Relaxed structures: InSe on MoSe2

In the stack, the two sheets are strained by up to about 3% to share a cell.

The stack (In18Mo13Se44), relaxed in r2SCAN+rVV10:
75
Lattice="11.9805 0 0 5.9903 10.3754 0 0 0 26.1833" pbc="T T F"
Se 6.911 0.266 7.006
Se 3.687 1.063 7.006
Se 12.442 1.862 7.003
Se 9.216 2.662 7.004
Se 5.99 3.459 7.007
Se 2.765 4.256 7.007
Se 11.52 5.055 7.006
Se 8.294 5.853 7.007
Se 5.068 6.65 7.006
Se 13.824 7.449 7.007
Se 10.597 8.247 7.007
Se 7.373 9.044 7.004
Se 16.127 9.843 7.002
Mo 8.754 0.8 8.655
Mo 5.529 1.597 8.662
Mo 2.306 2.393 8.659
Mo 11.061 3.193 8.656
Mo 7.834 3.991 8.661
Mo 4.608 4.788 8.663
Mo 13.364 5.587 8.662
Mo 10.138 6.385 8.663
Mo 6.91 7.181 8.66
Mo 15.666 7.981 8.658
Mo 12.441 8.78 8.662
Mo 9.215 9.576 8.661
Mo 5.99 10.374 8.652
Se 6.914 0.27 10.315
Se 3.685 1.061 10.316
Se 12.442 1.857 10.304
Se 9.222 2.661 10.308
Se 5.992 3.459 10.319
Se 2.765 4.254 10.317
Se 11.523 5.053 10.316
Se 8.295 5.852 10.318
Se 5.065 6.653 10.315
Se 13.823 7.452 10.316
Se 10.597 8.247 10.32
Se 7.367 9.043 10.309
Se 16.126 9.848 10.302
Se 4.304 2.478 13.834
Se 8.293 2.474 13.839
Se 12.288 2.48 13.843
Se 6.302 5.933 13.834
Se 10.292 5.937 13.833
Se 14.288 5.933 13.833
Se 8.301 9.395 13.838
Se 12.291 9.389 13.834
Se 16.286 9.388 13.845
In 0.312 0.17 15.124
In 4.304 0.171 15.123
In 8.294 0.169 15.124
In 2.308 3.63 15.124
In 6.299 3.629 15.124
In 10.293 3.631 15.124
In 4.304 7.084 15.124
In 8.298 7.086 15.123
In 12.29 7.087 15.122
In 0.31 0.17 17.904
In 4.304 0.171 17.905
In 8.297 0.17 17.904
In 2.306 3.629 17.906
In 6.301 3.629 17.906
In 10.293 3.63 17.906
In 4.303 7.087 17.905
In 8.297 7.086 17.907
In 12.29 7.086 17.907
Se 4.303 2.476 19.19
Se 8.297 2.475 19.189
Se 12.29 2.475 19.189
Se 6.301 5.934 19.19
Se 10.294 5.934 19.191
Se 14.287 5.934 19.19
Se 8.297 9.393 19.189
Se 12.291 9.393 19.19
Se 16.284 9.393 19.188
